Relaxed point defects in HfNi3 (P63/mmc)

Each is one defect in a periodic cell, named by the atoms that it adds and removes. Nearby atoms may have rearranged, and its site needn't be the most stable one. Unless it was free, the lattice is the bulk crystal's, which may come from another functional.

One Hf vacancy (Hf15Ni48, net moment 2.1 μB), relaxed in r2SCAN:
63
Lattice="-2.6169 4.5325 8.4879 2.6169 -4.5325 8.4879 10.4674 0 0" pbc="T T T"
Ni 0.017 1.51 3.132
Hf 2.6 1.493 3.104
Ni 1.235 -0.704 3.191
Ni 3.999 -0.703 3.176
Ni 6.462 -0.709 3.19
Ni 9.287 -0.678 3.169
Ni 5.232 1.419 3.188
Hf 7.857 1.501 3.171
Hf 2.622 -1.517 5.298
Hf 7.856 -1.514 5.299
Ni 5.23 -1.429 5.336
Ni 10.474 -1.426 5.319
Ni 1.234 0.705 5.284
Ni 3.997 0.705 5.295
Ni 6.463 0.703 5.311
Ni 9.249 0.704 5.304
Ni 7.849 -3.113 7.422
Hf 10.473 -3.032 7.439
Ni 6.447 -0.723 7.434
Ni 9.272 -0.714 7.433
Ni 0.021 1.397 7.434
Ni 5.229 1.391 7.431
Hf 2.622 1.517 7.413
Hf 7.859 1.508 7.444
Ni -1.381 3.829 7.419
Ni 1.382 3.829 7.434
Ni 3.845 3.824 7.42
Ni 6.67 3.854 7.44
Ni 2.634 -3.023 7.477
Hf 5.217 -3.039 7.505
Ni 1.307 -0.751 7.473
Ni 3.942 -0.758 7.48
Ni 6.701 -3.845 9.549
Ni 9.107 -3.831 9.549
Ni 11.95 -3.769 9.549
Ni 2.648 -1.526 9.549
Hf 7.869 -1.507 9.549
Ni 5.202 -1.376 9.549
Ni 10.548 -1.429 9.549
Ni 1.282 0.676 9.549
Ni 3.965 0.685 9.549
Ni 6.453 0.703 9.549
Ni 9.281 0.695 9.549
Hf -0.011 3.032 9.549
Hf 5.259 3.026 9.549
Ni 2.632 3.097 9.549
Ni 7.885 3.173 9.549
Ni 1.307 -0.751 11.625
Ni 3.942 -0.758 11.617
Ni 6.447 -0.723 11.663
Ni 9.272 -0.714 11.665
Ni 0.021 1.397 11.663
Ni 5.229 1.391 11.667
Hf 2.622 1.517 11.685
Hf 7.859 1.508 11.654
Hf 2.622 -1.517 13.799
Hf 7.856 -1.514 13.799
Ni 5.23 -1.429 13.762
Ni 10.474 -1.426 13.778
Ni 1.234 0.705 13.814
Ni 3.997 0.705 13.802
Ni 6.463 0.703 13.786
Ni 9.249 0.704 13.794

One Ni vacancy (Hf16Ni47), relaxed in r2SCAN:
63
Lattice="-2.6169 4.5325 8.4879 2.6169 -4.5325 8.4879 10.4674 0 0" pbc="T T T"
Hf 2.615 1.541 3.115
Ni 1.234 -0.707 3.182
Ni 3.999 -0.706 3.181
Ni 6.45 -0.703 3.18
Ni 9.247 -0.706 3.18
Ni 0.016 1.426 3.171
Ni 5.216 1.433 3.164
Hf 7.85 1.51 3.184
Hf 2.617 -1.511 5.303
Hf 7.847 -1.504 5.298
Ni 5.229 -1.42 5.309
Ni 10.469 -1.413 5.304
Ni 1.245 0.716 5.288
Ni 3.989 0.727 5.274
Ni 6.448 0.718 5.288
Ni 9.246 0.708 5.302
Ni 2.632 -3.106 7.439
Ni 7.833 -3.099 7.446
Hf 10.467 -3.022 7.426
Ni 1.233 -0.715 7.432
Ni 4.006 -0.707 7.407
Ni 6.458 -0.709 7.409
Ni 9.234 -0.718 7.433
Ni 0.001 1.406 7.424
Ni 5.231 1.395 7.43
Hf 2.619 1.506 7.429
Hf 7.846 1.503 7.428
Ni -1.383 3.825 7.428
Ni 1.382 3.827 7.428
Ni 3.834 3.829 7.43
Ni 6.63 3.827 7.43
Hf 5.232 -2.991 7.495
Ni 3.806 -3.881 9.549
Ni 6.658 -3.879 9.549
Ni 9.084 -3.816 9.549
Ni 11.851 -3.818 9.549
Hf 2.681 -1.502 9.549
Hf 7.784 -1.5 9.549
Ni 10.467 -1.431 9.549
Ni 1.23 0.687 9.549
Ni 4.037 0.669 9.549
Ni 6.427 0.67 9.549
Ni 9.236 0.687 9.549
Hf -0.001 3.001 9.549
Hf 5.232 3.013 9.549
Ni 2.627 3.095 9.549
Ni 7.838 3.092 9.549
Ni 1.233 -0.715 11.666
Ni 4.006 -0.707 11.691
Ni 6.458 -0.709 11.689
Ni 9.234 -0.718 11.665
Ni 0.001 1.406 11.673
Ni 5.231 1.395 11.668
Hf 2.619 1.506 11.669
Hf 7.846 1.503 11.67
Hf 2.617 -1.511 13.795
Hf 7.847 -1.504 13.8
Ni 5.229 -1.42 13.789
Ni 10.469 -1.413 13.794
Ni 1.245 0.716 13.81
Ni 3.989 0.727 13.824
Ni 6.448 0.718 13.809
Ni 9.246 0.708 13.796
